Relaxed structures from a DFT study of cleavage through a sheet of Al on Rh sites in the (111) plane of Rh (Fm-3m); 4.0 Al per nm² or 1 per 4 primitive cells of the plane, neutral cell, cut between atomic planes 2.19 Å apart

They can include metastable forms, forms that only their symmetry keeps from distorting, and reference structures, such as a clean host or a free molecule. Many lattices were held, and may come from another functional. Learned potentials proposed many of the starting structures, and made any amorphous part.

A slab (28 Rh atoms), relaxed in r2SCAN with the first 4 atoms held:
28
Lattice="5.3743 0 0 2.6871 4.6543 0 0 0 25.7" pbc="T T F"
Rh 1.344 0.776 12.832
Rh 4.031 0.776 12.832
Rh 2.688 3.103 12.832
Rh 5.375 3.103 12.832
Rh 1.344 0.776 6.3
Rh 4.031 0.776 6.3
Rh 2.688 3.103 6.3
Rh 5.375 3.103 6.3
Rh 2.688 1.552 8.445
Rh 5.375 1.552 8.445
Rh 4.031 3.879 8.445
Rh 6.718 3.879 8.445
Rh 0.001 0 10.619
Rh 2.688 0 10.619
Rh 1.344 2.327 10.619
Rh 4.031 2.327 10.619
Rh 2.688 1.552 15.045
Rh 5.375 1.552 15.045
Rh 4.031 3.879 15.045
Rh 6.718 3.879 15.045
Rh 0.001 0 17.219
Rh 2.688 0 17.219
Rh 1.344 2.327 17.219
Rh 4.031 2.327 17.219
Rh 1.344 0.776 19.364
Rh 4.031 0.776 19.364
Rh 2.688 3.103 19.364
Rh 5.375 3.103 19.364

A slab (1 Al and 27 Rh atoms), relaxed in r2SCAN with the first 4 atoms held:
28
Lattice="5.3743 0 0 2.6871 4.6543 0 0 0 25.7" pbc="T T F"
Rh 1.344 0.776 12.832
Rh 4.031 0.776 12.832
Rh 2.688 3.103 12.832
Rh 5.375 3.103 12.832
Rh 1.344 0.776 6.29
Rh 4.031 0.774 6.299
Rh 2.686 3.103 6.299
Rh 5.376 3.103 6.299
Rh 2.689 1.552 8.44
Rh 5.374 1.552 8.44
Rh 4.031 3.877 8.44
Rh 6.718 3.878 8.444
Rh 0.002 0 10.62
Rh 2.687 0 10.62
Rh 1.344 2.326 10.62
Rh 4.031 2.327 10.63
Rh 2.688 1.552 15.048
Rh 5.374 1.552 15.048
Rh 4.031 3.878 15.048
Rh 6.718 3.878 14.993
Rh 0.006 0.003 17.23
Rh 2.682 0.003 17.23
Rh 1.344 2.321 17.23
Rh 4.031 2.327 17.237
Al 1.344 0.776 19.393
Rh 4.031 0.783 19.378
Rh 2.694 3.099 19.378
Rh 5.368 3.099 19.378

A periodic cell of the crystal with a sheet of the guest (AlRh27), relaxed in r2SCAN:
{"group": "R-3m", "cell": {"a": 5.374, "c": 46.142}, "sites": [["Al", "3a", 0, 0, 0], ["Rh", "6c", 0, 0, 0.1429], ["Rh", "6c", 0, 0, 0.2859], ["Rh", "6c", 0, 0, 0.429], ["Rh", "9e", 0, 0.5, 0], ["Rh", "18h", 0.0001, 0.5, 0.8572], ["Rh", "18h", 0.0001, 0.5001, 0.5715], ["Rh", "18h", 0.0003, 0.5002, 0.286]]}
